Relaxed surfaces of La3O4 (R-3m)

Miller indices refer to the conventional cell with roughly a = 3.9 Å, c = 26.7 Å. A slab's termination, or an adsorbate's site, needn't be the most stable one. Unless it was free, the lattice is the bulk crystal's, which may come from another functional.

A (0001) slab with La2O2 beyond the crystal's formula (5 La and 6 O atoms), relaxed in r2SCAN:
11
Lattice="3.8396 0 0 -1.9198 3.3252 0 0 0 28.0986" pbc="T T F"
La 0 0 7.87
O 1.92 1.108 8.381
O 0 0 10.215
La 1.92 1.108 11.108
O 0 2.217 12.527
La 0 0 14.049
O 1.92 1.108 15.571
La 0 2.217 16.991
O 0 0 17.883
O 0 2.217 19.717
La 0 0 20.229

A (0001) slab with La2 beyond the crystal's formula (5 La and 4 O atoms), relaxed in r2SCAN:
9
Lattice="3.8396 0 0 -1.9198 3.3252 0 0 0 28.0986" pbc="T T F"
La 0 0 7.908
O 0 0 10.1
La 1.92 1.108 11.194
O 0 2.217 12.509
La 0 0 14.049
O 1.92 1.108 15.59
La 0 2.217 16.904
O 0 0 17.998
La 0 0 20.191

A (0001) slab with La4O2 beyond the crystal's formula (10 La and 10 O atoms), relaxed in r2SCAN:
20
Lattice="3.8396 0 0 0 6.6504 0 0 0 28.0986" pbc="T T F"
La 0 0.07 7.853
La 1.92 3.314 7.918
O 1.92 1.065 8.446
O 1.92 3.388 10.151
O 0 6.59 10.176
La 1.92 1.094 11.038
La 0 4.439 11.227
O 0 2.151 12.537
O 1.92 5.614 12.519
La 0 6.63 14.039
La 1.92 3.345 14.06
O 1.92 1.174 15.561
O 0 4.362 15.58
La 1.92 5.536 16.872
La 0 2.231 17.061
O 1.92 3.385 17.922
O 0 6.587 17.948
O 0 2.261 19.652
La 0 0.012 20.181
La 1.92 3.255 20.246

A (0001) slab (12 La and 16 O atoms), relaxed in r2SCAN:
28
Lattice="3.8396 0 0 0 6.6504 0 0 0 34.1274" pbc="T T F"
La 0 5.877 7.83
O 1.92 0.114 8.727
O 0 4.508 9.513
La 0 2.248 10.78
La 1.92 5.47 10.89
O 0 0.077 11.493
O 1.92 3.194 11.478
O 0 2.245 13.288
O 1.92 5.51 13.323
La 0 0.013 14.037
La 1.92 3.303 14.101
O 1.92 1.061 15.631
O 0 4.484 15.606
La 0 2.28 17.075
La 1.92 5.479 17.052
O 0 0.047 18.497
O 1.92 3.275 18.521
La 0 4.456 20.026
La 1.92 1.095 20.09
O 0 2.249 20.804
O 1.92 5.514 20.839
O 1.92 1.031 22.634
O 0 4.565 22.65
La 0 2.289 23.237
La 1.92 5.51 23.347
O 1.92 3.251 24.614
O 0 0.994 25.401
La 1.92 1.881 26.297

A (0001) slab with LaO2 beyond the crystal's formula (10 La and 14 O atoms), relaxed in r2SCAN:
24
Lattice="3.8396 0 0 0 6.6504 0 0 0 31.3319" pbc="T T F"
O 0 6.566 8.435
La 1.92 0.957 9.317
La 0 4.549 9.509
O 0 2.304 10.071
O 1.92 5.458 10.285
O 1.92 1.081 11.904
O 0 4.454 12.047
La 0 2.201 12.519
La 1.92 5.556 12.715
O 0 0.061 14.305
O 1.92 3.274 14.336
La 1.92 1.124 15.651
La 0 4.418 15.68
O 0 2.268 16.996
O 1.92 5.481 17.027
La 0 6.637 18.617
La 1.92 3.341 18.813
O 1.92 1.088 19.285
O 0 4.461 19.428
O 0 0.084 21.047
O 1.92 3.238 21.261
La 1.92 0.993 21.823
La 0 4.585 22.015
O 1.92 5.627 22.897

A (0001) slab (6 La and 8 O atoms), relaxed in r2SCAN:
14
Lattice="3.8396 0 0 -1.9198 3.3252 0 0 0 32.3483" pbc="T T F"
O 0 0 7.864
La 1.92 1.108 8.549
O 0 2.217 10.159
La 0 0 11.556
O 1.92 1.108 12.953
La 0 2.217 14.567
O 0 0 15.284
O 0 2.217 17.065
La 0 0 17.781
O 1.92 1.108 19.396
La 0 2.217 20.792
O 0 0 22.189
La 1.92 1.108 23.799
O 0 2.217 24.484
